Relaxed structures from a DFT study of these cases:
- a 2-atom Ti cluster on Ir(111)
- a single Ti adatom on Ir(111)
- a 3-atom Ti cluster on Ir(111)
- a 4-atom Ti cluster on Ir(111)
- a 5-atom Ti cluster on Ir(111)
- a 6-atom Ti cluster on Ir(111)

They can include metastable forms and reference structures, such as a clean host or a free molecule. Learned potentials proposed many of the starting structures, and made any amorphous part.

A slab (Ir64Ti6, net moment 1.7 μB), relaxed in r2SCAN+rVV10 with the first 32 atoms held:
70
Lattice="10.8442 0 0 5.4221 9.3913 0 0 0 25.1" pbc="T T F"
Ir 1.356 0.783 2
Ir 4.067 0.783 2
Ir 6.778 0.783 2
Ir 9.489 0.783 2
Ir 2.711 3.13 2
Ir 5.422 3.13 2
Ir 8.133 3.13 2
Ir 10.844 3.13 2
Ir 4.067 5.478 2
Ir 6.778 5.478 2
Ir 9.489 5.478 2
Ir 12.2 5.478 2
Ir 5.422 7.826 2
Ir 8.133 7.826 2
Ir 10.844 7.826 2
Ir 13.555 7.826 2
Ir 2.711 1.565 4.214
Ir 5.422 1.565 4.214
Ir 8.133 1.565 4.214
Ir 10.844 1.565 4.214
Ir 4.067 3.913 4.214
Ir 6.778 3.913 4.214
Ir 9.489 3.913 4.214
Ir 12.2 3.913 4.214
Ir 5.422 6.261 4.214
Ir 8.133 6.261 4.214
Ir 10.844 6.261 4.214
Ir 13.555 6.261 4.214
Ir 6.778 8.609 4.214
Ir 9.489 8.609 4.214
Ir 12.2 8.609 4.214
Ir 14.911 8.609 4.214
Ir 2.716 0.005 6.378
Ir 4.074 2.347 6.379
Ir 9.48 2.349 6.394
Ir 6.788 2.35 6.39
Ir 12.197 2.352 6.371
Ir 5.416 4.702 6.41
Ir 8.141 4.697 6.412
Ir 10.845 4.703 6.399
Ir 13.55 4.705 6.391
Ir 6.775 7.028 6.369
Ir 9.502 7.046 6.39
Ir 12.205 7.031 6.424
Ir 14.897 7.047 6.398
Ir 10.847 9.368 6.389
Ir 13.555 9.384 6.396
Ir 16.256 9.39 6.369
Ir 1.347 0.787 8.561
Ir 4.062 0.778 8.575
Ir 6.695 0.85 8.623
Ir 2.728 3.04 8.619
Ir 5.416 3.134 8.584
Ir 8.124 3.13 8.641
Ir 10.851 3.076 8.64
Ir 6.769 5.48 8.588
Ir 5.484 7.854 8.603
Ir 8.072 7.875 8.602
Ir 9.545 0.81 8.68
Ir 12.197 5.444 8.742
Ir 4.117 5.463 8.725
Ir 9.417 5.475 8.713
Ir 13.541 7.862 8.735
Ir 10.848 7.866 8.756
Ti 8.056 0.502 10.45
Ti 2.898 4.373 10.519
Ti 10.501 4.382 10.538
Ti 4.282 7.173 10.502
Ti 9.291 7.247 10.48
Ti 12.207 6.86 10.72

A slab (Ir64Ti6, net moment 2.4 μB), relaxed in r2SCAN+rVV10 with the first 32 atoms held:
70
Lattice="10.8442 0 0 5.4221 9.3913 0 0 0 25.1" pbc="T T F"
Ir 1.356 0.783 2
Ir 4.067 0.783 2
Ir 6.778 0.783 2
Ir 9.489 0.783 2
Ir 2.711 3.13 2
Ir 5.422 3.13 2
Ir 8.133 3.13 2
Ir 10.844 3.13 2
Ir 4.067 5.478 2
Ir 6.778 5.478 2
Ir 9.489 5.478 2
Ir 12.2 5.478 2
Ir 5.422 7.826 2
Ir 8.133 7.826 2
Ir 10.844 7.826 2
Ir 13.555 7.826 2
Ir 2.711 1.565 4.214
Ir 5.422 1.565 4.214
Ir 8.133 1.565 4.214
Ir 10.844 1.565 4.214
Ir 4.067 3.913 4.214
Ir 6.778 3.913 4.214
Ir 9.489 3.913 4.214
Ir 12.2 3.913 4.214
Ir 5.422 6.261 4.214
Ir 8.133 6.261 4.214
Ir 10.844 6.261 4.214
Ir 13.555 6.261 4.214
Ir 6.778 8.609 4.214
Ir 9.489 8.609 4.214
Ir 12.2 8.609 4.214
Ir 14.911 8.609 4.214
Ir 8.123 0 6.359
Ir 1.354 2.337 6.421
Ir 9.492 2.347 6.398
Ir 4.051 2.364 6.373
Ir 6.788 2.356 6.395
Ir 2.718 4.697 6.414
Ir 5.431 4.708 6.4
Ir 8.117 4.703 6.393
Ir 10.859 4.708 6.369
Ir 4.064 7.033 6.374
Ir 9.484 7.039 6.396
Ir 12.188 7.03 6.386
Ir 6.769 7.056 6.41
Ir 5.427 9.383 6.402
Ir 8.14 9.383 6.391
Ir 10.844 9.384 6.368
Ir 4.14 0.844 8.587
Ir 6.783 0.774 8.561
Ir 2.726 3.129 8.598
Ir 5.442 3.09 8.632
Ir 8.128 3.129 8.599
Ir 9.517 5.362 8.599
Ir 12.19 5.462 8.607
Ir 13.494 7.873 8.594
Ir 9.432 0.782 8.672
Ir 10.866 3.132 8.693
Ir 4.017 5.443 8.741
Ir 5.37 7.845 8.656
Ir 8.157 7.827 8.687
Ir 10.878 7.852 8.708
Ir 1.381 0.78 8.801
Ir 6.84 5.496 8.776
Ti 9.695 6.738 10.434
Ti 3.064 0.221 10.517
Ti 10.687 1.501 10.502
Ti 5.542 4.563 10.494
Ti 14.532 7.086 10.5
Ti 6.56 7.494 10.659

A slab (Ir64Ti6, net moment 3 μB), relaxed in r2SCAN+rVV10 with the first 32 atoms held:
70
Lattice="10.8442 0 0 5.4221 9.3913 0 0 0 25.1" pbc="T T F"
Ir 1.356 0.783 2
Ir 4.067 0.783 2
Ir 6.778 0.783 2
Ir 9.489 0.783 2
Ir 2.711 3.13 2
Ir 5.422 3.13 2
Ir 8.133 3.13 2
Ir 10.844 3.13 2
Ir 4.067 5.478 2
Ir 6.778 5.478 2
Ir 9.489 5.478 2
Ir 12.2 5.478 2
Ir 5.422 7.826 2
Ir 8.133 7.826 2
Ir 10.844 7.826 2
Ir 13.555 7.826 2
Ir 2.711 1.565 4.214
Ir 5.422 1.565 4.214
Ir 8.133 1.565 4.214
Ir 10.844 1.565 4.214
Ir 4.067 3.913 4.214
Ir 6.778 3.913 4.214
Ir 9.489 3.913 4.214
Ir 12.2 3.913 4.214
Ir 5.422 6.261 4.214
Ir 8.133 6.261 4.214
Ir 10.844 6.261 4.214
Ir 13.555 6.261 4.214
Ir 6.778 8.609 4.214
Ir 9.489 8.609 4.214
Ir 12.2 8.609 4.214
Ir 14.911 8.609 4.214
Ir 0.006 0.011 6.395
Ir 8.139 0.003 6.41
Ir 4.056 2.342 6.374
Ir 6.783 2.341 6.382
Ir 9.501 2.348 6.395
Ir 12.189 2.342 6.4
Ir 5.425 4.697 6.398
Ir 8.146 4.694 6.379
Ir 10.842 4.695 6.399
Ir 13.545 4.69 6.374
Ir 9.493 7.046 6.402
Ir 12.192 7.043 6.403
Ir 6.782 7.055 6.379
Ir 14.907 7.051 6.382
Ir 8.131 9.389 6.4
Ir 10.84 9.385 6.404
Ir 6.779 0.788 8.578
Ir 5.426 3.133 8.562
Ir 2.783 3.172 8.587
Ir 8.058 3.154 8.612
Ir 4.071 5.481 8.562
Ir 6.774 5.476 8.565
Ir 5.405 7.75 8.613
Ir 10.855 7.832 8.637
Ir 13.561 7.824 8.578
Ir 1.384 0.76 8.7
Ir 4.147 0.826 8.675
Ir 9.448 0.759 8.718
Ir 10.839 3.166 8.7
Ir 9.427 5.505 8.676
Ir 12.277 5.526 8.675
Ir 8.126 7.759 8.676
Ti 1.506 2.435 10.542
Ti 10.862 5.132 10.484
Ti 8.52 9.188 10.484
Ti 9.349 2.4 10.557
Ti 5.396 9.246 10.557
Ti 11.089 1.712 12.652

A slab (Ir64Ti6), relaxed in RPBE with the first 32 atoms held:
70
Lattice="10.9924 0 0 5.4962 9.5197 0 0 0 25.4431" pbc="T T F"
Ir 1.375 0.794 2.027
Ir 4.122 0.794 2.027
Ir 6.871 0.794 2.027
Ir 9.619 0.794 2.027
Ir 2.748 3.173 2.027
Ir 5.496 3.173 2.027
Ir 8.244 3.173 2.027
Ir 10.992 3.173 2.027
Ir 4.122 5.553 2.027
Ir 6.871 5.553 2.027
Ir 9.619 5.553 2.027
Ir 12.367 5.553 2.027
Ir 5.496 7.933 2.027
Ir 8.244 7.933 2.027
Ir 10.992 7.933 2.027
Ir 13.74 7.933 2.027
Ir 2.748 1.586 4.272
Ir 5.496 1.586 4.272
Ir 8.244 1.586 4.272
Ir 10.992 1.586 4.272
Ir 4.122 3.966 4.272
Ir 6.871 3.966 4.272
Ir 9.619 3.966 4.272
Ir 12.367 3.966 4.272
Ir 5.496 6.347 4.272
Ir 8.244 6.347 4.272
Ir 10.992 6.347 4.272
Ir 13.74 6.347 4.272
Ir 6.871 8.727 4.272
Ir 9.619 8.727 4.272
Ir 12.367 8.727 4.272
Ir 15.115 8.727 4.272
Ir 2.753 0.003 6.468
Ir 10.979 0 6.462
Ir 4.126 2.379 6.464
Ir 6.88 2.385 6.469
Ir 9.61 2.381 6.474
Ir 12.361 2.385 6.46
Ir 5.489 4.768 6.494
Ir 8.255 4.766 6.495
Ir 10.993 4.766 6.481
Ir 13.736 4.768 6.473
Ir 6.869 7.127 6.456
Ir 9.632 7.141 6.479
Ir 12.371 7.126 6.502
Ir 15.104 7.145 6.479
Ir 10.996 9.496 6.479
Ir 13.74 9.51 6.476
Ir 1.364 0.798 8.679
Ir 4.117 0.792 8.689
Ir 6.794 0.862 8.74
Ir 5.492 3.173 8.694
Ir 8.23 3.175 8.72
Ir 6.867 5.554 8.7
Ir 5.562 7.963 8.731
Ir 8.185 7.981 8.729
Ir 9.661 0.821 8.822
Ir 2.761 3.084 8.752
Ir 10.99 3.118 8.77
Ir 12.376 5.528 8.826
Ir 13.731 7.951 8.817
Ir 4.173 5.537 8.851
Ir 9.556 5.543 8.851
Ir 11.011 7.976 8.887
Ti 8.14 0.342 10.593
Ti 9.463 7.332 10.616
Ti 2.939 4.429 10.68
Ti 10.784 4.473 10.693
Ti 4.328 7.269 10.652
Ti 12.42 6.894 10.889

A slab (Ir64Ti6), relaxed in PBEsol with the first 32 atoms held:
70
Lattice="10.834 0 0 5.417 9.3825 0 0 0 25.0764" pbc="T T F"
Ir 1.355 0.782 1.998
Ir 4.063 0.782 1.998
Ir 6.772 0.782 1.998
Ir 9.48 0.782 1.998
Ir 2.708 3.127 1.998
Ir 5.417 3.127 1.998
Ir 8.125 3.127 1.998
Ir 10.834 3.127 1.998
Ir 4.063 5.473 1.998
Ir 6.772 5.473 1.998
Ir 9.48 5.473 1.998
Ir 12.188 5.473 1.998
Ir 5.417 7.819 1.998
Ir 8.125 7.819 1.998
Ir 10.834 7.819 1.998
Ir 13.542 7.819 1.998
Ir 2.708 1.564 4.21
Ir 5.417 1.564 4.21
Ir 8.125 1.564 4.21
Ir 10.834 1.564 4.21
Ir 4.063 3.909 4.21
Ir 6.772 3.909 4.21
Ir 9.48 3.909 4.21
Ir 12.189 3.909 4.21
Ir 5.417 6.255 4.21
Ir 8.125 6.255 4.21
Ir 10.834 6.255 4.21
Ir 13.542 6.255 4.21
Ir 6.772 8.601 4.21
Ir 9.48 8.601 4.21
Ir 12.188 8.601 4.21
Ir 14.897 8.601 4.21
Ir 2.713 0.004 6.38
Ir 10.822 0 6.375
Ir 4.066 2.345 6.376
Ir 9.471 2.346 6.387
Ir 12.183 2.349 6.373
Ir 6.78 2.351 6.379
Ir 5.413 4.698 6.404
Ir 8.135 4.696 6.404
Ir 10.834 4.696 6.391
Ir 13.54 4.698 6.382
Ir 6.771 7.025 6.369
Ir 9.492 7.038 6.391
Ir 12.192 7.024 6.408
Ir 14.888 7.041 6.39
Ir 10.836 9.363 6.387
Ir 13.542 9.376 6.388
Ir 1.345 0.785 8.558
Ir 4.057 0.781 8.569
Ir 6.701 0.846 8.611
Ir 2.72 3.046 8.622
Ir 5.412 3.126 8.572
Ir 8.111 3.129 8.596
Ir 10.834 3.078 8.639
Ir 6.768 5.474 8.579
Ir 5.477 7.844 8.605
Ir 8.069 7.863 8.602
Ir 9.521 0.808 8.688
Ir 12.196 5.45 8.679
Ir 4.109 5.456 8.708
Ir 9.423 5.463 8.709
Ir 13.533 7.832 8.678
Ir 10.853 7.858 8.735
Ti 8.02 0.321 10.443
Ti 2.881 4.369 10.529
Ti 10.618 4.414 10.542
Ti 4.258 7.152 10.498
Ti 9.336 7.236 10.462
Ti 12.238 6.775 10.725

A slab (Ir64Ti6, net moment 2.8 μB), relaxed in RPBE with the first 32 atoms held:
70
Lattice="10.9924 0 0 5.4962 9.5197 0 0 0 25.4431" pbc="T T F"
Ir 1.375 0.794 2.027
Ir 4.122 0.794 2.027
Ir 6.871 0.794 2.027
Ir 9.619 0.794 2.027
Ir 2.748 3.173 2.027
Ir 5.496 3.173 2.027
Ir 8.244 3.173 2.027
Ir 10.992 3.173 2.027
Ir 4.122 5.553 2.027
Ir 6.871 5.553 2.027
Ir 9.619 5.553 2.027
Ir 12.367 5.553 2.027
Ir 5.496 7.933 2.027
Ir 8.244 7.933 2.027
Ir 10.992 7.933 2.027
Ir 13.74 7.933 2.027
Ir 2.748 1.586 4.272
Ir 5.496 1.586 4.272
Ir 8.244 1.586 4.272
Ir 10.992 1.586 4.272
Ir 4.122 3.966 4.272
Ir 6.871 3.966 4.272
Ir 9.619 3.966 4.272
Ir 12.367 3.966 4.272
Ir 5.496 6.347 4.272
Ir 8.244 6.347 4.272
Ir 10.992 6.347 4.272
Ir 13.74 6.347 4.272
Ir 6.871 8.727 4.272
Ir 9.619 8.727 4.272
Ir 12.367 8.727 4.272
Ir 15.115 8.727 4.272
Ir 0.007 0.012 6.479
Ir 8.251 0.004 6.493
Ir 4.111 2.374 6.46
Ir 6.876 2.374 6.467
Ir 9.632 2.381 6.48
Ir 12.355 2.374 6.485
Ir 5.5 4.761 6.481
Ir 8.258 4.759 6.465
Ir 10.99 4.758 6.483
Ir 13.73 4.753 6.459
Ir 9.623 7.142 6.485
Ir 12.359 7.139 6.487
Ir 15.112 7.148 6.466
Ir 6.877 7.152 6.465
Ir 8.242 9.518 6.483
Ir 10.988 9.514 6.487
Ir 6.87 0.8 8.691
Ir 2.822 3.216 8.706
Ir 5.502 3.175 8.675
Ir 8.168 3.195 8.732
Ir 4.127 5.556 8.674
Ir 6.866 5.55 8.678
Ir 5.478 7.855 8.73
Ir 11.005 7.94 8.742
Ir 13.746 7.93 8.69
Ir 1.399 0.772 8.815
Ir 4.204 0.836 8.8
Ir 9.577 0.767 8.842
Ir 10.988 3.206 8.82
Ir 9.556 5.583 8.799
Ir 12.446 5.603 8.796
Ir 8.238 7.865 8.8
Ti 11.005 5.173 10.619
Ti 8.608 9.324 10.622
Ti 9.492 2.424 10.704
Ti 1.527 2.462 10.695
Ti 5.474 9.382 10.706
Ti 11.241 1.694 12.808

A slab (Ir64Ti6, net moment 1.5 μB), relaxed in PBEsol with the first 32 atoms held:
70
Lattice="10.834 0 0 5.417 9.3825 0 0 0 25.0764" pbc="T T F"
Ir 1.355 0.782 1.998
Ir 4.063 0.782 1.998
Ir 6.772 0.782 1.998
Ir 9.48 0.782 1.998
Ir 2.708 3.127 1.998
Ir 5.417 3.127 1.998
Ir 8.125 3.127 1.998
Ir 10.834 3.127 1.998
Ir 4.063 5.473 1.998
Ir 6.772 5.473 1.998
Ir 9.48 5.473 1.998
Ir 12.188 5.473 1.998
Ir 5.417 7.819 1.998
Ir 8.125 7.819 1.998
Ir 10.834 7.819 1.998
Ir 13.542 7.819 1.998
Ir 2.708 1.564 4.21
Ir 5.417 1.564 4.21
Ir 8.125 1.564 4.21
Ir 10.834 1.564 4.21
Ir 4.063 3.909 4.21
Ir 6.772 3.909 4.21
Ir 9.48 3.909 4.21
Ir 12.189 3.909 4.21
Ir 5.417 6.255 4.21
Ir 8.125 6.255 4.21
Ir 10.834 6.255 4.21
Ir 13.542 6.255 4.21
Ir 6.772 8.601 4.21
Ir 9.48 8.601 4.21
Ir 12.188 8.601 4.21
Ir 14.897 8.601 4.21
Ir 0.006 0.01 6.389
Ir 8.13 0.003 6.402
Ir 4.053 2.34 6.374
Ir 6.777 2.341 6.381
Ir 9.491 2.346 6.389
Ir 12.178 2.34 6.392
Ir 5.419 4.693 6.394
Ir 8.138 4.69 6.379
Ir 10.832 4.691 6.393
Ir 13.533 4.686 6.374
Ir 6.777 7.048 6.379
Ir 9.486 7.04 6.394
Ir 12.182 7.038 6.396
Ir 14.896 7.044 6.381
Ir 8.125 9.381 6.393
Ir 10.831 9.377 6.397
Ir 6.771 0.789 8.57
Ir 5.421 3.131 8.554
Ir 8.06 3.145 8.603
Ir 2.765 3.16 8.575
Ir 4.068 5.475 8.554
Ir 6.766 5.47 8.555
Ir 5.4 7.753 8.602
Ir 10.846 7.826 8.607
Ir 13.548 7.815 8.569
Ir 1.376 0.767 8.669
Ir 4.137 0.821 8.668
Ir 9.441 0.76 8.7
Ir 10.832 3.153 8.67
Ir 9.421 5.502 8.661
Ir 12.259 5.518 8.667
Ir 8.121 7.753 8.662
Ti 10.842 5.026 10.467
Ti 8.417 9.223 10.469
Ti 1.518 2.438 10.57
Ti 9.361 2.363 10.562
Ti 5.375 9.267 10.564
Ti 11.117 1.713 12.487
